Relaxed surfaces of WBe3 (P-3m1)

Miller indices refer to the conventional cell with roughly a = 4.4 Å, c = 23.1 Å. A slab's termination, or an adsorbate's site, needn't be the most stable one. Unless it was free, the lattice is the bulk crystal's, which may come from another functional.

A (0001) slab (30 Be and 10 W atoms), relaxed in r2SCAN:
40
Lattice="4.4647 0 0 -2.2324 3.8666 0 0 0 36.0566" pbc="T T F"
Be 2.232 1.289 7.38
Be 0 1.35 7.474
Be -1.063 3.192 7.474
Be 1.063 3.192 7.474
Be 1.116 0.644 9.161
Be 3.349 0.644 9.161
Be 2.232 2.578 9.161
W 0 2.578 10.291
Be 2.232 1.289 10.842
W 0 0 11.278
Be -1.104 1.94 12.608
Be 1.104 1.94 12.608
Be 0 3.853 12.608
W 0 0 13.988
Be 0 2.578 14.412
W 2.232 1.289 14.922
Be 0 1.294 16.237
Be -1.112 3.22 16.237
Be 1.112 3.22 16.237
W 2.232 1.289 17.591
W 0 2.578 18.465
Be 1.12 0.647 19.82
Be 3.345 0.647 19.82
Be 2.232 2.573 19.82
W 0 2.578 21.135
Be 2.232 1.289 21.644
W 0 0 22.069
Be 2.232 0.014 23.449
Be 1.128 1.926 23.449
Be 3.337 1.926 23.449
W 0 0 24.778
Be 0 2.578 25.214
W 2.232 1.289 25.765
Be 0 1.289 26.896
Be -1.116 3.222 26.896
Be 1.116 3.222 26.896
Be 1.169 0.675 28.583
Be 3.296 0.675 28.583
Be 2.232 2.516 28.583
Be 0 2.578 28.676
